Relaxed structures: P-4m2 AlInAs2(112) [zincblende (110)] on P63/mmc WS2(0001)

2 cells of AlInAs2(112) on 11 of WS2(0001), with [11-1] along [5-4-10]; the film is strained by +2.2% and −3.9% in the plane and +1.0% along its normal. The learned potential PET-MAD placed the film on the substrate, for up to three pairs of terminations. DFT then relaxed up to 6 Å on each side of the interface, with the rest of the substrate held and the rest of the film rigid, and the same atoms of each slab alone.

The strained slab of P-4m2 AlInAs2(112) [zincblende (110)] alone (22 Al, 44 As and 22 In atoms), relaxed in r2SCAN+rVV10:
88
Lattice="-1.5837 8.2292 0 -11.0859 -2.7431 0 0 0 35.84" pbc="T T F"
As -6.789 0.343 7.097
As -1.246 1.715 7.097
As -7.803 4.654 7.266
As -2.26 6.025 7.266
In -11.657 1.388 7.834
In -6.114 2.759 7.834
Al -12.457 5.458 7.925
Al -6.913 6.829 7.925
In -8.053 0.106 9.416
In -2.51 1.478 9.416
Al -8.867 4.234 9.456
Al -3.324 5.606 9.457
As -10.657 5.896 9.484
As -5.114 7.267 9.484
As -9.877 1.957 9.64
As -4.334 3.329 9.64
As -7.505 4.513 11.524
As -1.962 5.885 11.524
Al -11.253 1.478 11.645
Al -5.711 2.85 11.645
As -6.76 0.587 11.685
As -1.217 1.959 11.685
In -12.069 5.587 11.674
In -6.526 6.958 11.674
As -9.866 1.794 13.642
As -4.323 3.166 13.642
Al -8.085 0.132 13.725
Al -2.542 1.504 13.725
In -8.873 4.23 13.736
In -3.33 5.602 13.736
As -9.099 -2.142 13.819
As -3.556 -0.77 13.819
As -6.702 0.438 15.741
As -1.159 1.809 15.741
In -11.252 1.502 15.835
In -5.709 2.874 15.835
Al -12.047 5.634 15.823
Al -6.504 7.005 15.823
As -7.518 4.731 15.918
As -1.975 6.103 15.918
As -10.664 5.939 17.84
As -5.121 7.311 17.84
In -8.087 0.146 17.934
In -2.544 1.518 17.934
Al -8.882 4.277 17.922
Al -3.339 5.649 17.922
As -9.897 2.004 18.017
As -4.354 3.375 18.017
As -7.499 4.583 19.938
As -1.956 5.954 19.938
In -10.466 -2.582 20.033
In -4.923 -1.21 20.033
Al -11.261 1.55 20.021
Al -5.718 2.921 20.021
As -6.732 0.647 20.116
As -1.189 2.019 20.116
As -9.878 1.855 22.037
As -4.335 3.227 22.037
Al -8.096 0.193 22.12
Al -2.553 1.565 22.12
In -8.885 4.291 22.132
In -3.342 5.663 22.132
As -9.111 -2.081 22.215
As -3.568 -0.709 22.215
Al -10.489 -2.54 24.193
Al -4.946 -1.169 24.193
As -6.753 0.477 24.16
In -11.285 1.537 24.201
As -1.21 1.849 24.16
In -5.742 2.908 24.201
As -7.545 4.782 24.329
As -2.002 6.154 24.329
As -9.084 -2.222 26.198
As -3.541 -0.85 26.198
In -8.092 0.228 26.439
In -2.549 1.599 26.439
As -9.915 2.072 26.387
As -4.372 3.443 26.387
Al -8.89 4.34 26.383
Al -3.347 5.712 26.383
Al -11.694 1.522 27.94
Al -6.151 2.894 27.94
In -10.889 -2.662 27.995
In -5.346 -1.291 27.995
As -7.8 4.546 28.576
As -2.257 5.917 28.576
As -6.852 0.699 28.74
As -1.309 2.071 28.74
